Relaxed structures from a DFT study of gaseous B(OEt)3; name: triethoxyborane (TEB)

They can include metastable forms and fragments. An ion may have rearranged or come apart. Learned potentials proposed many of the starting structures.

The neutral form of B(OEt)3 (1 B, 6 C, 15 H and 3 O atoms, singlet), relaxed in ωB97X-D3(BJ):
25
pbc="F F F"
B 0.547 -0.302 -0.355
C -1.549 -2.252 1.053
C -0.148 -2.466 0.503
O 0.635 -1.277 0.603
H -2.085 -1.496 0.459
H -2.124 -3.191 1.016
H -1.507 -1.912 2.099
H -0.191 -2.8 -0.546
H 0.383 -3.236 1.085
C -1.42 1.569 -2.032
C -0.382 0.535 -2.437
O -0.255 -0.487 -1.449
H -1.109 2.087 -1.112
H -1.542 2.322 -2.827
H -2.395 1.09 -1.854
H -0.682 0.028 -3.368
H 0.595 1.014 -2.608
C 1.263 1.626 2.083
C 2.083 1.072 0.93
O 1.273 0.852 -0.225
H 0.76 2.561 1.788
H 1.911 1.838 2.948
H 0.498 0.899 2.396
H 2.58 0.134 1.224
H 2.862 1.791 0.628

The cation of B(OEt)3 (1 B, 6 C, 15 H and 3 O atoms, charge +1, doublet), relaxed in ωB97X-D3(BJ):
25
pbc="F F F"
B -0.271 -0.035 -0.165
C -2.728 -1.476 -1.591
C -2.609 -0.676 -0.312
O -1.268 -0.809 0.252
H -3.756 -1.397 -1.976
H -2.51 -2.54 -1.413
H -2.047 -1.093 -2.367
H -2.807 0.394 -0.477
H -3.285 -1.047 0.469
C 1.081 2.903 -0.451
C 0.878 1.764 -1.427
O -0.262 0.954 -1.041
H 1.345 2.531 0.553
H 1.905 3.545 -0.798
H 0.174 3.52 -0.372
H 1.767 1.119 -1.499
H 0.636 2.133 -2.433
C 2.456 -1.397 2.155
C 1.082 -1.073 1.65
O 1.038 -0.37 0.49
H 2.381 -1.976 3.085
H 3.01 -1.989 1.41
H 3.022 -0.475 2.358
H 0.373 -1.948 1.511
H 0.398 -0.559 2.389
